Relaxed crystal structures

NaGdPd14S16 (C2), relaxed in r2SCAN:
{"group": "I2", "cell": {"a": 9.183, "b": 13.286, "c": 9.394, "beta": 90.45}, "sites": [["Gd", "2a", 0, -0.0006, 0], ["Pd", "2a", 0, 0.5043, 0], ["Na", "2b", 0.5, 0.2247, 0], ["Pd", "2b", 0.5, 0.7535, 0], ["Pd", "4c", 0.2496, 0.1242, 0.7429], ["Pd", "4c", 0.2556, 0.8756, 0.7452], ["Pd", "4c", 0.1201, -0.0007, 0.3701], ["Pd", "4c", 0.3812, -0.0012, 0.1455], ["Pd", "4c", 0.1335, 0.2517, 0.1118], ["Pd", "4c", 0.1434, 0.7491, 0.1147], ["S", "4c", 0.0024, 0.1237, 0.2301], ["S", "4c", 0.0032, 0.8726, 0.2301], ["S", "4c", 0.0024, 0.3909, 0.1918], ["S", "4c", 0.0036, 0.6148, 0.1976], ["S", "4c", 0.2548, 0.1141, -0.0011], ["S", "4c", 0.2906, 0.3627, -0.0031], ["S", "4c", 0.3009, 0.8661, -0.0007], ["S", "4c", 0.3021, 0.6395, -0.0018]]}

MnPd15S16 (I-4), relaxed in r2SCAN:
{"group": "I-4", "cell": {"a": 9.202, "c": 13.251}, "sites": [["Mn", "2a", 0, 0, 0], ["Pd", "2b", 0, 0, 0.5], ["Pd", "4e", 0, 0, 0.2491], ["Pd", "8g", 0.2512, 0.2484, 0.8748], ["Pd", "8g", 0.3638, 0.8949, 0.875], ["Pd", "8g", 0.3607, 0.8996, 0.3747], ["S", "8g", 0.2568, 0.0575, 0.9907], ["S", "8g", 0.2488, 0.0599, 0.4892], ["S", "8g", 0.2503, 0.0568, 0.7606], ["S", "8g", 0.2505, 0.0599, 0.2592]]}

MnPd15S16 (C2/m), relaxed in r2SCAN:
{"group": "C2/m", "cell": {"a": 12.943, "b": 13.292, "c": 9.127, "beta": 134.65}, "sites": [["Mn", "2a", 0, 0, 0], ["Pd", "2b", 0, 0.5, 0], ["Pd", "4h", 0, 0.2496, 0.5], ["Pd", "4i", 0.1458, 0, 0.7593], ["Pd", "4i", 0.3543, 0, 0.2409], ["Pd", "8j", 0.1115, 0.2506, 0.965], ["Pd", "8j", 0.2496, 0.3757, 0.4995], ["S", "8j", 0.0002, 0.1341, 0.3063], ["S", "8j", 0.0001, 0.3647, 0.3082], ["S", "8j", 0.1919, 0.3857, 0.1906], ["S", "8j", 0.194, 0.1158, 0.1919]]}

MnPd15PS15 (P1), relaxed in r2SCAN:
{"group": "P1", "cell": {"a": 9.284, "b": 9.281, "c": 9.134, "alpha": 60.56, "beta": 60.46, "gamma": 59.31}, "sites": [["Mn", "1a", -0.0025, -0.0016, 0.0258], ["Pd", "1a", 0.5014, 0.5014, 0.498], ["Pd", "1a", 0.2497, 0.2492, 0.2499], ["Pd", "1a", 0.7519, 0.7498, 0.7477], ["Pd", "1a", 0.3685, 0.8798, 0.1255], ["Pd", "1a", 0.6249, 0.1244, 0.8752], ["Pd", "1a", 0.8745, 0.373, 0.6252], ["Pd", "1a", 0.1302, 0.6281, 0.3712], ["Pd", "1a", 0.6482, 0.3524, 0.1144], ["Pd", "1a", 0.3542, 0.6447, 0.8871], ["Pd", "1a", 0.8606, 0.1448, 0.3778], ["Pd", "1a", 0.1445, 0.857, 0.6128], ["Pd", "1a", 0.1355, 0.36, 0.897], ["Pd", "1a", 0.863, 0.6372, 0.1026], ["Pd", "1a", 0.3578, 0.1429, 0.6077], ["Pd", "1a", 0.6374, 0.8606, 0.3965], ["S", "1a", 0.922, 0.3046, 0.888], ["S", "1a", 0.0788, 0.6899, 0.1133], ["S", "1a", 0.3044, 0.9234, 0.8849], ["S", "1a", 0.6896, 0.0768, 0.119], ["S", "1a", 0.4205, 0.8086, 0.3863], ["S", "1a", 0.5763, 0.1946, 0.6148], ["S", "1a", 0.8082, 0.4212, 0.3823], ["S", "1a", 0.1942, 0.5825, 0.6111], ["P", "1a", 0.1372, 0.1388, 0.1701], ["S", "1a", 0.865, 0.8655, 0.8268], ["S", "1a", 0.1348, 0.136, 0.5582], ["S", "1a", 0.8683, 0.8656, 0.4366], ["S", "1a", 0.6354, 0.6347, 0.6727], ["S", "1a", 0.3675, 0.3666, 0.3293], ["S", "1a", 0.6386, 0.6331, 0.0544], ["S", "1a", 0.3632, 0.3629, 0.9433]]}

PdS (P42/m), relaxed in r2SCANh:
{"group": "P4_2/m", "cell": {"a": 6.457, "c": 6.622}, "sites": [["Pd", "2c", 0, 0.5, 0], ["Pd", "2e", 0, 0, 0.25], ["Pd", "4j", 0.4672, 0.2566, 0], ["S", "8k", 0.1928, 0.3081, 0.2285]]}

LiMnPd14S16 (C2), relaxed in r2SCAN:
{"group": "I2", "cell": {"a": 9.219, "b": 13.24, "c": 9.218, "beta": 90.05}, "sites": [["Mn", "2a", 0, -0.0178, 0], ["Li", "2a", 0, 0.276, 0], ["Pd", "2a", 0, 0.5011, 0], ["Pd", "2a", 0, 0.7504, 0], ["Pd", "4c", 0.2514, 0.8748, 0.2477], ["Pd", "4c", 0.749, 0.125, 0.2468], ["Pd", "4c", 0.9011, 0.8733, 0.3617], ["Pd", "4c", 0.6354, 0.1252, 0.8953], ["Pd", "4c", 0.8979, 0.3747, 0.3653], ["Pd", "4c", 0.6397, 0.6264, 0.9025], ["S", "4c", 0.0594, 0.9913, 0.2528], ["S", "4c", 0.7487, 0.0102, 0.0566], ["S", "4c", 0.0579, 0.489, 0.2493], ["S", "4c", 0.75, 0.5085, 0.0609], ["S", "4c", 0.0608, 0.7606, 0.2491], ["S", "4c", 0.7428, 0.2409, 0.057], ["S", "4c", 0.0584, 0.2594, 0.2592], ["S", "4c", 0.7506, 0.7394, 0.0623]]}

AgMnPd14S16 (C2), relaxed in r2SCAN:
{"group": "I2", "cell": {"a": 9.27, "b": 13.225, "c": 9.264, "beta": 89.98}, "sites": [["Mn", "2a", 0, -0.0245, 0], ["Ag", "2a", 0, 0.2585, 0], ["Pd", "2a", 0, 0.4985, 0], ["Pd", "2a", 0, 0.7514, 0], ["Pd", "4c", 0.2494, 0.8754, 0.2484], ["Pd", "4c", 0.747, 0.1247, 0.2474], ["Pd", "4c", 0.9013, 0.8747, 0.3621], ["Pd", "4c", 0.6336, 0.1247, 0.8954], ["Pd", "4c", 0.9005, 0.3753, 0.3648], ["Pd", "4c", 0.6407, 0.6254, 0.9053], ["S", "4c", 0.0595, 0.9927, 0.2562], ["S", "4c", 0.7449, 0.0093, 0.0571], ["S", "4c", 0.0594, 0.4889, 0.2487], ["S", "4c", 0.7513, 0.5083, 0.0621], ["S", "4c", 0.0599, 0.761, 0.2486], ["S", "4c", 0.7388, 0.2399, 0.0584], ["S", "4c", 0.0616, 0.2594, 0.2628], ["S", "4c", 0.7511, 0.7405, 0.063]]}

MnPd14PtS16 (C2), relaxed in r2SCAN:
{"group": "I2", "cell": {"a": 9.195, "b": 13.249, "c": 9.192, "beta": 90.03}, "sites": [["Mn", "2a", 0, -0.0309, 0], ["Pd", "2a", 0, 0.2509, 0], ["Pd", "2a", 0, 0.5004, 0], ["Pt", "2a", 0, 0.7535, 0], ["Pd", "4c", 0.2488, 0.8749, 0.252], ["Pd", "4c", 0.7494, 0.1252, 0.248], ["Pd", "4c", 0.8949, 0.8747, 0.3646], ["Pd", "4c", 0.637, 0.1243, 0.8938], ["Pd", "4c", 0.8992, 0.3757, 0.3614], ["Pd", "4c", 0.64, 0.6255, 0.899], ["S", "4c", 0.0572, 0.9903, 0.2576], ["S", "4c", 0.7449, 0.009, 0.0573], ["S", "4c", 0.0597, 0.4891, 0.2488], ["S", "4c", 0.751, 0.511, 0.0599], ["S", "4c", 0.057, 0.7607, 0.2494], ["S", "4c", 0.7502, 0.2393, 0.0562], ["S", "4c", 0.059, 0.2594, 0.2505], ["S", "4c", 0.7509, 0.7415, 0.0599]]}

MnPd15AsS15 (P1), relaxed in r2SCAN:
{"group": "P1", "cell": {"a": 9.295, "b": 9.325, "c": 9.21, "alpha": 60.29, "beta": 60.42, "gamma": 59.06}, "sites": [["Mn", "1a", 0.9814, 0.9865, 0.0186], ["Pd", "1a", 0.2513, 0.251, 0.7485], ["Pd", "1a", 0.5036, 0.507, 0.4957], ["Pd", "1a", 0.7537, 0.7464, 0.2475], ["Pd", "1a", 0.6272, 0.1291, 0.3754], ["Pd", "1a", 0.1272, 0.6222, 0.8753], ["Pd", "1a", 0.875, 0.3781, 0.6254], ["Pd", "1a", 0.3737, 0.8733, 0.1242], ["Pd", "1a", 0.5059, 0.244, 0.0155], ["Pd", "1a", 0.2423, 0.5075, 0.229], ["Pd", "1a", 0.2238, 0.0198, 0.5167], ["Pd", "1a", 0.0249, 0.2264, 0.2385], ["Pd", "1a", 0.0124, 0.7361, 0.5224], ["Pd", "1a", 0.7322, 0.0177, 0.7332], ["Pd", "1a", 0.7299, 0.5206, 0.0133], ["Pd", "1a", 0.5202, 0.7356, 0.7327], ["S", "1a", 0.7316, 0.2429, 0.0698], ["S", "1a", 0.2412, 0.7364, 0.9535], ["S", "1a", 0.9443, 0.0709, 0.747], ["S", "1a", 0.0662, 0.9505, 0.2445], ["S", "1a", 0.238, 0.7407, 0.569], ["S", "1a", 0.7441, 0.2454, 0.4552], ["S", "1a", 0.4536, 0.5675, 0.2394], ["S", "1a", 0.5682, 0.463, 0.7323], ["As", "1a", 0.5085, 0.0127, 0.297], ["S", "1a", 0.0197, 0.5018, 0.1803], ["S", "1a", 0.1823, 0.2956, 0.5106], ["S", "1a", 0.2977, 0.1785, 0.0104], ["S", "1a", 0.0102, 0.5105, 0.7981], ["S", "1a", 0.5123, 0.0136, 0.6793], ["S", "1a", 0.6802, 0.798, 0.0098], ["S", "1a", 0.798, 0.6837, 0.5087]]}

LiMnPd14S16 (Cm), relaxed in r2SCAN:
{"group": "Im", "cell": {"a": 9.099, "b": 13.35, "c": 9.227, "beta": 89.54}, "sites": [["Mn", "2a", 0.0028, 0, 0.0031], ["Pd", "2a", 0.4978, 0, 0.4997], ["Pd", "4b", 0.5005, 0.2479, 0.0011], ["Pd", "4b", 0.2514, 0.1284, 0.7515], ["Pd", "4b", 0.75, 0.1247, 0.2477], ["Li", "2a", 0.1243, 0, 0.3552], ["Pd", "2a", 0.8899, 0, 0.6436], ["Pd", "2a", 0.3881, 0, 0.145], ["Pd", "2a", 0.6141, 0, 0.8535], ["Pd", "4b", 0.1437, 0.252, 0.1068], ["Pd", "4b", 0.8551, 0.2485, 0.8909], ["S", "4b", 0.0021, 0.1179, 0.1901], ["S", "4b", -0.0012, 0.1143, 0.8064], ["S", "4b", 0.0016, 0.386, 0.1907], ["S", "4b", -0.003, 0.3858, 0.8092], ["S", "4b", 0.3056, 0.1337, 0.0004], ["S", "4b", 0.693, 0.1333, -0.0002], ["S", "4b", 0.3117, 0.3654, -0.0022], ["S", "4b", 0.695, 0.3604, 0.0066]]}

LiMnPd14S16 (P1), relaxed in r2SCAN:
{"group": "P1", "cell": {"a": 9.291, "b": 9.275, "c": 9.179, "alpha": 60.45, "beta": 60.29, "gamma": 59.73}, "sites": [["Mn", "1a", 0.0015, -0.0024, 0.0069], ["Pd", "1a", 0.4969, 0.5025, 0.502], ["Pd", "1a", 0.2473, 0.2506, 0.2475], ["Pd", "1a", 0.752, 0.748, 0.7517], ["Li", "1a", 0.3816, 0.8789, 0.1212], ["Pd", "1a", 0.6253, 0.1265, 0.8732], ["Pd", "1a", 0.8735, 0.3743, 0.6252], ["Pd", "1a", 0.1255, 0.6241, 0.3754], ["Pd", "1a", 0.6525, 0.3483, 0.1106], ["Pd", "1a", 0.3528, 0.6455, 0.885], ["Pd", "1a", 0.8485, 0.1527, 0.3874], ["Pd", "1a", 0.1454, 0.8544, 0.6162], ["Pd", "1a", 0.1347, 0.3658, 0.8956], ["Pd", "1a", 0.8629, 0.6352, 0.1041], ["Pd", "1a", 0.3575, 0.1399, 0.5994], ["Pd", "1a", 0.6379, 0.8579, 0.4046], ["S", "1a", 0.9246, 0.3053, 0.8841], ["S", "1a", 0.0785, 0.6903, 0.115], ["S", "1a", 0.3062, 0.9233, 0.8752], ["S", "1a", 0.6911, 0.0725, 0.1191], ["S", "1a", 0.4229, 0.8078, 0.3945], ["S", "1a", 0.5721, 0.1943, 0.6153], ["S", "1a", 0.8015, 0.4254, 0.3868], ["S", "1a", 0.1931, 0.5795, 0.6138], ["S", "1a", 0.1236, 0.141, 0.1717], ["S", "1a", 0.8634, 0.8659, 0.8292], ["S", "1a", 0.1321, 0.1372, 0.5546], ["S", "1a", 0.8682, 0.8674, 0.4403], ["S", "1a", 0.6366, 0.6335, 0.6765], ["S", "1a", 0.366, 0.3654, 0.3229], ["S", "1a", 0.6421, 0.6254, 0.0574], ["S", "1a", 0.364, 0.3633, 0.943]]}
